Relaxed structures from a DFT study of the intrinsic stacking fault on (1 1 1) with displacement vector 1/6[1 1 -2] in fcc Cu

They can include metastable forms and reference structures, such as a clean host or a free molecule. Learned potentials proposed many of the starting structures, and made any amorphous part.

The faulted cell (Cu18), relaxed in r2SCAN:
18
Lattice="2.5284 0 0.0014 1.2642 2.1896 0.0012 -1.2436 -0.7209 37.1809" pbc="T T T"
Cu 0 0 0
Cu 1.266 0.729 2.064
Cu 2.532 1.459 4.128
Cu 0.006 0 6.191
Cu 1.273 0.732 8.258
Cu 0.011 0.001 10.332
Cu 1.277 0.734 12.399
Cu 2.544 1.466 14.462
Cu 0.018 0.008 16.527
Cu 1.285 0.739 18.591
Cu 2.552 1.47 20.655
Cu 0.026 0.012 22.719
Cu 1.292 0.744 24.783
Cu 2.558 1.476 26.85
Cu 1.297 0.746 28.924
Cu 2.563 1.478 30.991
Cu 0.037 0.019 33.054
Cu 1.303 0.748 35.118
